Relaxed structures from a DFT study of these cases:
- bis(ethylbenzene)molybdenum adsorbed on a full inhibitor layer of butanal (bound by butanal → C4H7O* + ½ H2; 5.9 per nm²) on bare Mo(110)
- the reaction Mo(PhEt)2 → C16H19Mo* + H* (by C-H scission; Mo(PhEt)2 = bis(ethylbenzene)molybdenum) at a full inhibitor layer of butanal (bound by butanal → C4H7O* + ½ H2; 5.9 per nm²) on bare Mo(110)
- the reaction [C4H7O]* + Mo(PhEt)2 → [C4H7O]Mo(PhEt)* + PhEt (Mo(PhEt)2 = bis(ethylbenzene)molybdenum) at a full inhibitor layer of butanal (bound by butanal → C4H7O* + ½ H2; 5.9 per nm²) on bare Mo(110)
- the reaction Mo(PhEt)2 → Mo(PhEt)* + PhEt* (Mo(PhEt)2 = bis(ethylbenzene)molybdenum) at a full inhibitor layer of butanal (bound by butanal → C4H7O* + ½ H2; 5.9 per nm²) on bare Mo(110)
- bis(ethylbenzene)molybdenum adsorbed on a full inhibitor layer of butanal (bound by butanal → C4H7O* + ½ H2; 5.9 per nm²), less one molecule per cell, on bare Mo(110)
- the reaction Mo(PhEt)2 → C16H19Mo* + H* (by C-H scission; Mo(PhEt)2 = bis(ethylbenzene)molybdenum) at a full inhibitor layer of butanal (bound by butanal → C4H7O* + ½ H2; 5.9 per nm²), less one molecule per cell, on bare Mo(110)
- the reaction [C4H7O]* + Mo(PhEt)2 → [C4H7O]Mo(PhEt)* + PhEt (Mo(PhEt)2 = bis(ethylbenzene)molybdenum) at a full inhibitor layer of butanal (bound by butanal → C4H7O* + ½ H2; 5.9 per nm²), less one molecule per cell, on bare Mo(110)
- the reaction Mo(PhEt)2 → Mo(PhEt)* + PhEt* (Mo(PhEt)2 = bis(ethylbenzene)molybdenum) at a full inhibitor layer of butanal (bound by butanal → C4H7O* + ½ H2; 5.9 per nm²), less one molecule per cell, on bare Mo(110)

They can include metastable forms and reference structures, such as a clean host or a free molecule. Learned potentials proposed many of the starting structures, and made any amorphous part.

A slab (C52H83Mo89O9), relaxed in r2SCAN+rVV10 with the first 44 atoms held:
233
Lattice="12.9631 0 0 -6.1003 11.8623 0 0 0 32.5" pbc="T T F"
Mo 6.482 0 6
Mo 9.15 0.539 6
Mo 11.819 1.078 6
Mo 1.525 1.618 6
Mo 4.194 2.157 6
Mo 6.863 2.696 6
Mo 9.532 3.235 6
Mo -0.762 3.774 6
Mo 1.906 4.314 6
Mo 4.575 4.853 6
Mo 7.244 5.392 6
Mo -3.05 5.931 6
Mo -0.381 6.47 6
Mo 2.288 7.01 6
Mo 4.957 7.549 6
Mo 7.625 8.088 6
Mo -2.669 8.627 6
Mo 0 9.166 6
Mo 2.669 9.706 6
Mo 5.338 10.245 6
Mo -4.957 10.784 6
Mo -2.288 11.323 6
Mo 0 0 8.223
Mo 2.669 0.539 8.223
Mo 5.338 1.078 8.223
Mo 8.007 1.618 8.223
Mo 10.676 2.157 8.223
Mo 0.381 2.696 8.223
Mo 3.05 3.235 8.223
Mo 5.719 3.774 8.223
Mo 8.388 4.314 8.223
Mo -1.906 4.853 8.223
Mo 0.763 5.392 8.223
Mo 3.431 5.931 8.223
Mo 6.1 6.47 8.223
Mo 8.769 7.01 8.223
Mo -1.525 7.549 8.223
Mo 1.144 8.088 8.223
Mo 3.813 8.627 8.223
Mo 6.482 9.166 8.223
Mo -3.813 9.706 8.223
Mo -1.144 10.245 8.223
Mo 1.525 10.784 8.223
Mo 4.194 11.323 8.223
Mo 4.165 2.16 10.435
Mo 9.559 3.232 10.382
Mo 2.289 7.004 10.432
Mo 7.635 8.112 10.436
Mo 0.003 9.185 10.439
Mo 2.662 9.71 10.45
Mo 5.33 10.241 10.412
Mo -2.311 11.343 10.423
Mo 9.104 0.508 10.495
Mo 11.814 1.047 10.465
Mo 1.487 1.596 10.451
Mo 6.883 2.7 10.483
Mo -0.751 3.781 10.451
Mo 1.881 4.28 10.453
Mo 4.603 4.843 10.484
Mo 7.257 5.419 10.489
Mo 9.913 5.926 10.469
Mo -0.377 6.459 10.499
Mo 4.966 7.544 10.473
Mo -2.66 8.627 10.479
Mo -4.938 10.811 10.458
Mo 0.356 11.861 10.474
Mo 10.644 2.211 12.456
Mo 3.4 5.798 12.548
Mo -1.456 7.566 12.548
Mo 5.32 1.048 12.594
Mo 7.924 1.785 12.635
Mo 2.985 3.139 12.568
Mo 8.476 4.28 12.603
Mo 3.849 8.589 12.602
Mo 6.521 9.17 12.587
Mo -3.746 9.745 12.608
Mo 12.81 0.105 12.717
Mo 5.595 3.787 12.681
Mo -1.93 4.75 12.692
Mo 0.808 5.382 12.692
Mo 6.296 6.579 12.727
Mo 8.751 7.078 12.725
Mo 1.211 7.935 12.688
Mo -1.102 10.193 12.659
Mo 1.571 10.628 12.71
Mo 4.22 11.251 12.703
Mo 2.749 0.521 12.812
Mo 0.307 2.701 12.768
H 1.94 2.137 13.761
O 6.972 0.452 13.983
O 10.059 1.008 14.058
O 4 4.209 14.09
O -2.533 6.449 14.059
O 4.029 7.03 14.094
O 6.348 5.078 14.215
O -0.252 4.373 14.305
O -3.952 8.653 14.325
C 11.257 0.348 14.443
C 2.818 7.688 14.4
O 2.977 10.518 14.388
C -0.342 11.705 14.43
C 7.659 4.8 14.565
C 7.778 9.229 14.557
C -0.149 10.272 14.638
C -0.563 1.239 14.706
H -0.977 2.265 14.683
C 8.019 3.402 14.707
H 1.84 5.841 14.709
C 1.61 6.922 14.73
C 6.654 8.323 14.702
H 7.143 2.753 14.843
H 7.02 7.292 14.857
H 0.899 10.049 14.867
H 1.664 0.02 15.039
C 2.75 0.128 15.049
H 3.006 8.507 15.083
H 5.243 0.448 15.174
H -5.139 10.082 15.233
H -2.959 10.989 15.198
H 4.968 11.5 15.243
H 8.09 5.513 15.262
C 3.894 4.285 15.448
C -2.291 6.573 15.402
H 9.981 3.756 15.488
H -2.047 9.633 15.501
H 1.249 3.927 15.618
C 0.2 4.217 15.583
H -1.253 6.383 15.631
H -0.779 8.486 15.576
C 2.786 11.013 15.644
H 8.473 0.153 15.687
H 9.416 2.129 15.734
C 9.095 3.168 15.75
C -0.977 9.547 15.679
H 5.363 9.711 15.689
H 2.964 4.738 15.768
H 4.837 8.04 15.777
C 5.708 8.685 15.825
H 5.738 3.473 16.036
C -0.062 1.01 16.133
H 8.771 7.129 16.112
C 1.193 7.325 16.149
H 0.353 0.006 16.248
H 2.751 1.999 16.154
H 1.14 8.411 16.179
C 3.12 0.977 16.275
C 4.786 3.885 16.349
H 4.204 1.103 16.367
H 0.743 1.705 16.355
C -3.16 6.91 16.355
H 0.213 6.95 16.435
C -0.494 4.328 16.72
H -1.551 4.566 16.709
H 3.467 9.328 16.688
C 3.056 10.325 16.76
H 3.233 7.08 16.896
H 11.031 0.385 17.042
H 11.3 2.124 17.101
C 8.61 3.547 17.144
C -0.604 10.034 17.073
C 11.792 1.153 17.174
H 8.336 4.601 17.189
C 2.204 6.885 17.208
C 6.358 8.533 17.197
H 0.477 9.977 17.217
H -3.239 10.217 17.219
H -0.901 11.072 17.226
H 7.233 9.176 17.297
H 7.73 2.961 17.423
H 2.126 5.818 17.413
H 6.677 7.499 17.352
C 2.578 0.457 17.612
H 7.44 0.451 17.787
H 9.084 1.08 17.805
C 4.5 3.956 17.815
C -2.732 7.207 17.756
H 9.38 3.365 17.9
H 1.236 4.046 17.901
H -1.674 6.963 17.879
H -2.802 8.292 17.899
H -1.086 9.449 17.855
C -3.638 10.944 17.915
C 0.154 4.095 18.049
H 3.449 4.221 17.965
H 5.661 8.791 18.001
H 12.198 1.037 18.181
H 5.194 5.972 18.196
H 2.032 7.413 18.151
C 2.868 10.822 18.157
C 8.414 0.365 18.277
H 4.622 2.958 18.254
H 2.18 2.43 18.383
H -0.14 3.114 18.433
H 6.432 4.74 18.444
C 2.057 1.374 18.564
C 5.371 4.961 18.569
H 8.34 6.771 18.734
H 2.227 10.112 18.7
H 3.836 10.768 18.676
H 0.138 6.136 18.825
H 9.517 5.47 18.869
C 9.403 6.553 18.861
C -0.164 5.131 19.124
C -4.321 10.491 19.073
H 8.296 0.652 19.323
H -1.233 5.151 19.345
H -4.401 9.429 19.274
H 6.057 1.512 19.361
H 0.16 10.889 19.355
H 5.147 4.95 19.639
C 1.322 0.943 19.7
Mo 3.378 0.054 19.834
H -3.256 6.933 19.839
H -0.963 8.711 19.945
C -4.93 11.421 19.949
C 5.482 0.919 20.061
H 0.361 4.887 20.051
C -0.498 11.372 20.067
H 0.892 1.671 20.38
H -5.464 11.079 20.828
C 4.623 1.557 20.992
H 4.519 2.636 20.99
C -1.084 9.074 20.971
C -1.255 10.567 20.954
H -1.997 8.614 21.362
H 1.041 9.071 21.413
H 0.225 7.552 21.806
C 0.119 8.639 21.809
C 3.893 0.774 21.916
C -2.114 11.221 21.885
H 3.224 1.253 22.62
H -2.703 10.628 22.576
H 0.015 8.97 22.844

A slab (C36H63Mo88O9), relaxed in r2SCAN+rVV10 with the first 44 atoms held:
196
Lattice="12.9631 0 0 -6.1003 11.8623 0 0 0 27.5" pbc="T T F"
Mo 6.482 0 6
Mo 9.15 0.539 6
Mo 11.819 1.078 6
Mo 1.525 1.618 6
Mo 4.194 2.157 6
Mo 6.863 2.696 6
Mo 9.532 3.235 6
Mo -0.762 3.774 6
Mo 1.906 4.314 6
Mo 4.575 4.853 6
Mo 7.244 5.392 6
Mo -3.05 5.931 6
Mo -0.381 6.47 6
Mo 2.288 7.01 6
Mo 4.957 7.549 6
Mo 7.625 8.088 6
Mo -2.669 8.627 6
Mo 0 9.166 6
Mo 2.669 9.706 6
Mo 5.338 10.245 6
Mo -4.957 10.784 6
Mo -2.288 11.323 6
Mo 0 0 8.223
Mo 2.669 0.539 8.223
Mo 5.338 1.078 8.223
Mo 8.007 1.618 8.223
Mo 10.676 2.157 8.223
Mo 0.381 2.696 8.223
Mo 3.05 3.235 8.223
Mo 5.719 3.774 8.223
Mo 8.388 4.314 8.223
Mo -1.906 4.853 8.223
Mo 0.763 5.392 8.223
Mo 3.431 5.931 8.223
Mo 6.1 6.47 8.223
Mo 8.769 7.01 8.223
Mo -1.525 7.549 8.223
Mo 1.144 8.088 8.223
Mo 3.813 8.627 8.223
Mo 6.482 9.166 8.223
Mo -3.813 9.706 8.223
Mo -1.144 10.245 8.223
Mo 1.525 10.784 8.223
Mo 4.194 11.323 8.223
Mo 1.51 1.59 10.418
Mo 4.18 2.192 10.407
Mo 9.551 3.22 10.384
Mo 2.285 7.023 10.428
Mo 7.635 8.092 10.442
Mo 0.003 9.204 10.441
Mo 5.318 10.236 10.438
Mo -4.956 10.764 10.408
Mo -2.309 11.341 10.423
Mo 6.455 0.004 10.469
Mo 9.119 0.515 10.513
Mo 11.811 1.049 10.465
Mo 6.889 2.703 10.482
Mo -0.756 3.763 10.473
Mo 1.886 4.291 10.452
Mo 4.603 4.859 10.489
Mo 7.251 5.404 10.481
Mo 9.916 5.911 10.473
Mo -0.375 6.463 10.503
Mo 4.965 7.546 10.482
Mo -2.648 8.62 10.501
Mo 2.675 9.725 10.47
Mo 2.665 0.533 12.527
Mo 10.653 2.161 12.528
Mo 2.966 3.139 12.546
Mo 12.903 0.059 12.577
Mo 5.291 1.115 12.553
Mo 7.896 1.74 12.646
Mo 8.468 4.237 12.601
Mo 3.363 5.848 12.584
Mo -1.431 7.561 12.579
Mo 1.176 8.029 12.649
Mo 3.837 8.566 12.626
Mo 6.523 9.131 12.601
Mo -3.748 9.727 12.631
Mo 0.396 2.667 12.722
Mo 5.579 3.814 12.682
Mo -1.948 4.737 12.686
Mo 0.825 5.393 12.7
Mo 6.313 6.54 12.729
Mo 8.763 7.023 12.721
Mo -1.161 10.232 12.738
Mo 1.591 10.719 12.736
Mo 4.219 11.351 12.814
O 6.834 0.436 14.034
O 3.928 4.245 14.072
O -2.48 6.403 14.068
O 3.847 7.094 14.186
O 10.554 0.985 14.321
O -0.165 4.293 14.289
O 6.3 5.075 14.271
O -3.946 8.568 14.306
C 5.521 0.01 14.435
O 2.93 10.67 14.437
C 2.684 7.8 14.486
C 11.713 0.265 14.566
C -0.01 1.078 14.569
C 7.627 4.811 14.568
C 7.784 9.152 14.55
C 8.011 3.419 14.724
C 1.419 7.11 14.718
C 6.658 8.24 14.708
H -0.363 2.093 14.806
H 1.588 6.02 14.808
H 7.055 7.217 14.83
H 7.146 2.768 14.905
C -0.672 10.497 14.893
H 4.999 0.784 15.021
H -4.281 11.855 15.024
H 8.084 5.538 15.242
H 2.891 8.628 15.152
H -5.12 9.995 15.234
H 0.302 10.124 15.2
H 9.991 3.815 15.395
C 3.826 4.312 15.433
C -2.205 6.386 15.413
H 5.477 11.392 15.36
C 1.138 0.711 15.51
H 1.401 3.959 15.584
C 0.317 4.06 15.551
H -1.264 5.898 15.621
H 8.389 0.297 15.73
H 1.739 1.616 15.65
H 9.479 2.188 15.72
C 9.133 3.221 15.725
H -2.67 10.705 15.65
C 2.727 11.168 15.689
H 3.164 5.106 15.771
H 4.874 7.897 15.845
H 5.395 9.568 15.83
H 5.207 2.825 15.937
C 5.753 8.538 15.889
C -1.73 10.227 15.945
H -0.295 7.512 16.027
C 0.781 7.655 15.995
H 0.938 8.734 16.013
H -1.948 9.159 15.976
H 9.096 7.409 16.214
C 4.489 3.555 16.302
C -2.928 6.906 16.406
H -1.495 3.925 16.606
C -0.414 3.868 16.655
H 3.445 9.487 16.703
C 3.005 10.472 16.798
H 7.151 11.021 16.792
C 0.715 0.158 16.869
C 8.719 3.641 17.13
H 8.465 4.701 17.161
C 1.447 7.074 17.24
H 2.523 7.276 17.235
C 6.464 8.3 17.221
H -0.051 0.791 17.317
H 1.31 5.992 17.29
H 6.775 7.255 17.304
H 7.361 8.917 17.321
C -1.308 10.726 17.328
H -1.132 11.806 17.319
H 7.845 3.076 17.463
H 1.565 0.104 17.553
H -0.38 10.244 17.649
H 7.366 0.593 17.82
C 4.339 3.753 17.782
C -2.366 6.969 17.794
H 9.025 1.178 17.939
H 1.278 3.477 17.892
H 9.52 3.469 17.856
H 5.01 5.803 17.878
H -1.529 6.27 17.873
H -1.926 7.967 17.934
C 0.187 3.497 17.976
H 3.306 4.031 18.013
H 6.308 4.634 18.095
H 5.809 8.52 18.069
H -2.076 10.52 18.078
H -0.11 2.471 18.215
H 1.03 7.509 18.153
C 2.741 10.912 18.202
H 4.528 2.807 18.299
C 5.264 4.843 18.331
C 8.313 0.463 18.351
H 2.043 10.199 18.663
H 8.754 7.429 18.843
H 3.668 10.808 18.781
H 9.194 5.727 18.911
C -3.366 6.739 18.922
H 0.114 5.391 19.067
H -1.336 4.402 19.235
C -0.246 4.367 19.157
H 8.147 0.714 19.399
H 5.167 4.936 19.415
H -2.893 6.902 19.892
H 0.139 3.955 20.092

A slab (C36H63Mo88O9), relaxed in r2SCAN+rVV10 with the first 44 atoms held:
196
Lattice="12.9631 0 0 -6.1003 11.8623 0 0 0 27.5" pbc="T T F"
Mo 6.482 0 6
Mo 9.15 0.539 6
Mo 11.819 1.078 6
Mo 1.525 1.618 6
Mo 4.194 2.157 6
Mo 6.863 2.696 6
Mo 9.532 3.235 6
Mo -0.762 3.774 6
Mo 1.906 4.314 6
Mo 4.575 4.853 6
Mo 7.244 5.392 6
Mo -3.05 5.931 6
Mo -0.381 6.47 6
Mo 2.288 7.01 6
Mo 4.957 7.549 6
Mo 7.625 8.088 6
Mo -2.669 8.627 6
Mo 0 9.166 6
Mo 2.669 9.706 6
Mo 5.338 10.245 6
Mo -4.957 10.784 6
Mo -2.288 11.323 6
Mo 0 0 8.223
Mo 2.669 0.539 8.223
Mo 5.338 1.078 8.223
Mo 8.007 1.618 8.223
Mo 10.676 2.157 8.223
Mo 0.381 2.696 8.223
Mo 3.05 3.235 8.223
Mo 5.719 3.774 8.223
Mo 8.388 4.314 8.223
Mo -1.906 4.853 8.223
Mo 0.763 5.392 8.223
Mo 3.431 5.931 8.223
Mo 6.1 6.47 8.223
Mo 8.769 7.01 8.223
Mo -1.525 7.549 8.223
Mo 1.144 8.088 8.223
Mo 3.813 8.627 8.223
Mo 6.482 9.166 8.223
Mo -3.813 9.706 8.223
Mo -1.144 10.245 8.223
Mo 1.525 10.784 8.223
Mo 4.194 11.323 8.223
Mo 1.521 1.588 10.428
Mo 4.184 2.171 10.437
Mo 9.55 3.232 10.372
Mo 0.009 9.167 10.44
Mo -4.95 10.747 10.432
Mo -2.276 11.33 10.432
Mo 6.478 -0.001 10.458
Mo 9.135 0.514 10.493
Mo 11.825 1.065 10.461
Mo 6.87 2.687 10.486
Mo -0.765 3.771 10.463
Mo 1.904 4.308 10.466
Mo 4.586 4.849 10.49
Mo 7.244 5.405 10.466
Mo 9.906 5.927 10.485
Mo -0.386 6.467 10.462
Mo 2.297 7.033 10.456
Mo 4.934 7.541 10.467
Mo 7.608 8.073 10.465
Mo -2.685 8.606 10.485
Mo 2.686 9.715 10.489
Mo 5.328 10.216 10.466
Mo 10.635 2.186 12.508
Mo -3.8 9.758 12.546
Mo -0.014 0.082 12.605
Mo 2.67 0.537 12.56
Mo 7.992 1.711 12.578
Mo 2.967 3.151 12.569
Mo 8.453 4.305 12.604
Mo -1.937 4.782 12.647
Mo 0.78 5.395 12.562
Mo 6.143 6.477 12.584
Mo -1.497 7.617 12.604
Mo 1.07 8.055 12.602
Mo 6.476 9.044 12.607
Mo -1.191 10.205 12.633
Mo 5.265 1.08 12.669
Mo 0.411 2.69 12.74
Mo 5.611 3.807 12.705
Mo 3.34 5.971 12.688
Mo 1.523 10.72 12.657
Mo 4.28 11.32 12.74
Mo 3.837 8.551 12.789
Mo 8.781 6.908 12.86
O 7.174 0.48 14.056
O 3.932 4.25 14.087
O 8.136 8.728 14.078
O -0.114 4.389 14.225
O 6.272 5.188 14.231
O 3.061 10.367 14.245
O 10.428 0.922 14.265
O -2.491 6.764 14.267
C 11.65 0.311 14.521
C 7.632 5.117 14.516
H -0.48 10.532 14.476
C -0.142 1.2 14.56
C -1.075 11.52 14.585
C 5.965 0.734 14.7
H -0.559 2.223 14.681
H 0.989 7.191 14.688
C 3.128 7.367 14.748
C 8.101 3.747 14.767
H 3.092 6.257 14.776
H 1.535 8.868 14.927
H 7.263 3.091 15.025
H 7.965 5.915 15.192
C 1.743 7.832 15.208
H -3.035 10.908 15.211
H 6.067 9.247 15.349
H 5.518 11.427 15.311
H 9.814 2.641 15.449
H 1.57 4.328 15.417
C 8.09 8.983 15.432
H 6.021 1.42 15.54
C 4.107 4.196 15.457
C 0.482 4.37 15.463
H 10 4.382 15.496
C -2.036 6.787 15.548
H 1.659 1.634 15.595
H 3.543 2.219 15.627
H -0.951 6.743 15.6
C 3.052 10.748 15.564
H -4.846 11.786 15.577
C 0.834 0.925 15.69
C 9.291 3.57 15.682
C 4.202 7.746 15.671
C -2.135 11.347 15.651
H 4.483 5.127 15.872
H -3.909 8.918 15.922
H 0.999 10.647 15.919
H 3.669 0.457 16.046
H 4.14 8.792 16.032
C 6.926 9.234 16.018
H 4.031 10.96 15.969
O 5.09 7.02 16.101
C 3.86 3.103 16.169
C 1.974 10.87 16.333
H -1.427 9.454 16.44
C -0.164 4.343 16.632
H -1.248 4.363 16.64
H 9.118 6.785 16.639
C -2.76 6.768 16.672
C 1.493 7.679 16.704
C -1.658 10.461 16.798
H 1.648 6.643 17.005
H 0.475 7.975 16.971
C 0.175 1.069 17.057
H -0.441 1.967 17.068
C 8.892 3.549 17.157
H 12.49 0.223 17.285
H 2.18 8.31 17.271
H -0.763 10.868 17.275
H 8.261 2.681 17.362
H 8.333 4.446 17.441
C 6.66 9.4 17.475
H 5.873 10.149 17.609
H -2.433 10.375 17.561
H 9.942 0.616 17.692
H 6.165 2.666 17.677
C 4.035 3.043 17.653
H 7.425 0.349 17.826
H 5.182 1.199 17.757
H 9.77 3.469 17.805
H 1.505 3.774 17.818
H 6.222 8.46 17.833
C 1.993 11.342 17.751
H 0.911 1.153 17.861
C 0.568 4.318 17.95
H -1.021 6.554 17.863
H 4.11 4.062 18.046
C -2.104 6.549 18.001
H -4.684 10.738 17.994
C 5.254 2.235 18.095
H 3.143 2.595 18.109
H 0.864 5.337 18.23
H -4.302 9.032 18.19
H -2.359 5.533 18.325
C 7.875 9.774 18.305
C 3.358 11.716 18.308
H 1.529 10.58 18.392
H 4.018 10.847 18.351
H -0.604 2.75 18.939
H -2.212 8.527 18.906
C -0.209 3.746 19.135
C -2.476 7.494 19.137
H 5.348 2.225 19.183
H 9.366 0.249 19.321
H -1.048 4.388 19.403
H -3.543 7.456 19.356
H 7.626 9.834 19.366
H 0.441 3.679 20.01
H -1.945 7.208 20.047

A slab (C44H73Mo89O9), relaxed in r2SCAN+rVV10 with the first 44 atoms held:
215
Lattice="12.9631 0 0 -6.1003 11.8623 0 0 0 32.5" pbc="T T F"
Mo 6.482 0 6
Mo 9.15 0.539 6
Mo 11.819 1.078 6
Mo 1.525 1.618 6
Mo 4.194 2.157 6
Mo 6.863 2.696 6
Mo 9.532 3.235 6
Mo -0.762 3.774 6
Mo 1.906 4.314 6
Mo 4.575 4.853 6
Mo 7.244 5.392 6
Mo -3.05 5.931 6
Mo -0.381 6.47 6
Mo 2.288 7.01 6
Mo 4.957 7.549 6
Mo 7.625 8.088 6
Mo -2.669 8.627 6
Mo 0 9.166 6
Mo 2.669 9.706 6
Mo 5.338 10.245 6
Mo -4.957 10.784 6
Mo -2.288 11.323 6
Mo 0 0 8.223
Mo 2.669 0.539 8.223
Mo 5.338 1.078 8.223
Mo 8.007 1.618 8.223
Mo 10.676 2.157 8.223
Mo 0.381 2.696 8.223
Mo 3.05 3.235 8.223
Mo 5.719 3.774 8.223
Mo 8.388 4.314 8.223
Mo -1.906 4.853 8.223
Mo 0.763 5.392 8.223
Mo 3.431 5.931 8.223
Mo 6.1 6.47 8.223
Mo 8.769 7.01 8.223
Mo -1.525 7.549 8.223
Mo 1.144 8.088 8.223
Mo 3.813 8.627 8.223
Mo 6.482 9.166 8.223
Mo -3.813 9.706 8.223
Mo -1.144 10.245 8.223
Mo 1.525 10.784 8.223
Mo 4.194 11.323 8.223
Mo 1.523 1.595 10.449
Mo 4.18 2.165 10.432
Mo 9.552 3.225 10.387
Mo 2.288 7.026 10.413
Mo 0.005 9.172 10.426
Mo 5.328 10.248 10.428
Mo -4.958 10.767 10.416
Mo -2.298 11.33 10.44
Mo 9.121 0.519 10.487
Mo 11.824 1.062 10.468
Mo 6.868 2.693 10.502
Mo -0.755 3.759 10.464
Mo 1.902 4.301 10.478
Mo 4.594 4.857 10.503
Mo 7.244 5.403 10.499
Mo 9.914 5.919 10.47
Mo -0.386 6.458 10.476
Mo 4.95 7.539 10.469
Mo 7.617 8.086 10.46
Mo -2.684 8.611 10.476
Mo 2.686 9.707 10.464
Mo 0.365 11.859 10.45
Mo 10.649 2.171 12.518
Mo -0.03 0.091 12.63
Mo 2.677 0.531 12.569
Mo 7.962 1.722 12.621
Mo 2.987 3.169 12.594
Mo 8.487 4.277 12.618
Mo 0.812 5.424 12.593
Mo 3.384 5.99 12.646
Mo -1.425 7.582 12.595
Mo 1.098 8.032 12.571
Mo 3.724 8.582 12.605
Mo 6.475 9.115 12.57
Mo -3.812 9.689 12.624
Mo -1.18 10.185 12.604
Mo 5.29 1.09 12.671
Mo 5.558 3.809 12.702
Mo -1.951 4.756 12.693
Mo 6.206 6.543 12.711
Mo 8.803 7.015 12.744
Mo 1.51 10.706 12.661
Mo 4.214 11.343 12.701
Mo 0.384 2.667 12.752
O 7.125 0.424 14.076
O 3.826 4.412 14.129
O -2.438 6.496 14.093
O -0.132 4.368 14.193
O 3.05 10.257 14.196
O 10.361 0.883 14.258
O 6.3 5.053 14.257
O -4.084 8.602 14.356
C 11.57 0.244 14.505
H -0.663 10.5 14.52
C -1.167 11.536 14.528
C 7.632 4.803 14.572
C 7.613 9.113 14.581
C 5.919 0.692 14.714
C -0.214 1.113 14.651
C 7.986 3.398 14.708
C 6.524 8.152 14.655
H -0.607 2.142 14.764
H 7.08 2.799 14.841
H 6.958 7.15 14.802
H -3.285 11.379 14.807
H 5.393 11.31 15.243
H 8.051 5.499 15.3
H 7.6 9.955 15.273
C 0.446 4.333 15.438
H 1.498 4.612 15.435
C -2.198 6.463 15.447
C -2.378 11.558 15.42
C 4.081 4.42 15.476
H 4.595 7.759 15.526
C 2.909 10.603 15.514
H 5.972 1.355 15.574
H 5.095 9.423 15.626
H 9.486 2.161 15.661
H 9.811 3.886 15.705
H -1.192 6.13 15.68
C 5.465 8.401 15.713
H -4.871 11.741 15.683
C 9.017 3.136 15.791
H 4.623 5.302 15.8
H 0.96 9.91 15.786
H 3.615 0.69 15.854
C 0.654 0.784 15.861
H 3.19 2.598 15.898
H 3.764 11.11 15.94
H 1.385 1.587 15.975
H -2.293 9.496 16.082
H 8.899 7.124 16.155
C 1.815 10.405 16.241
C 3.748 3.436 16.308
H 2.14 6.608 16.273
C -3.082 6.739 16.405
H -1.216 3.653 16.52
C -2.341 10.499 16.514
C -0.168 3.942 16.555
H 0.085 7.892 16.81
H 2.535 8.189 16.853
C 6.01 8.173 17.123
H -3.236 10.55 17.141
C -0.133 0.597 17.162
C 8.37 3.218 17.172
C 2.112 7.231 17.178
H -1.469 10.645 17.159
H 6.171 11.52 17.163
H 12.111 1.404 17.317
H 7.639 2.412 17.302
H 7.84 4.166 17.302
H 6.324 7.131 17.256
H 6.885 8.804 17.306
C 0.669 7.425 17.606
H 9.338 0.523 17.691
H 5.361 1.627 17.725
C 1.673 10.873 17.656
H 0.838 11.587 17.698
C 4.116 3.42 17.76
C 0.577 3.789 17.85
C -2.777 6.507 17.848
H 0.207 6.464 17.834
H 1.085 2.817 17.858
H 4.94 4.121 17.939
H 1.376 4.533 17.899
H -1.757 6.135 17.939
H 4.034 6.431 17.902
H 5.264 8.395 17.89
H 0.538 0.57 18.026
H 9.107 3.13 17.975
H 3.671 1.326 18.131
H 9.543 5.699 18.219
C 3.012 6.64 18.206
C 4.498 2.03 18.262
H 1.355 10.033 18.285
H 3.747 10.806 18.298
C 2.914 11.513 18.264
H 3.287 3.785 18.374
H 0.586 8.05 18.499
H -2.259 8.52 18.472
H -3.977 8.146 18.62
C -2.97 7.735 18.735
H 7.538 5.748 19.044
H -1.117 3.157 19.055
C -0.292 3.874 19.099
H -0.728 4.865 19.23
H 4.743 2.062 19.326
H 2.713 11.842 19.286
H 6.937 3.355 19.518
C 2.698 6.35 19.469
H -2.831 7.479 19.787
H 1.71 6.496 19.898
H 0.297 3.651 19.991
C 7.316 5.433 20.055
C 6.967 4.076 20.325
O 3.596 5.822 20.334
Mo 5.326 5.392 20.941
H 7.448 7.443 20.883
C 7.262 6.4 21.103
C 6.554 3.696 21.636
H 6.212 2.683 21.818
C 6.851 6.007 22.411
C 6.471 4.659 22.687
H 6.727 6.758 23.181
H 5.269 3.459 23.972
C 6.007 4.262 24.058
H 7.679 2.95 24.497
H 5.496 5.11 24.525
C 7.168 3.806 24.942
H 7.902 4.605 25.06
H 6.817 3.515 25.934
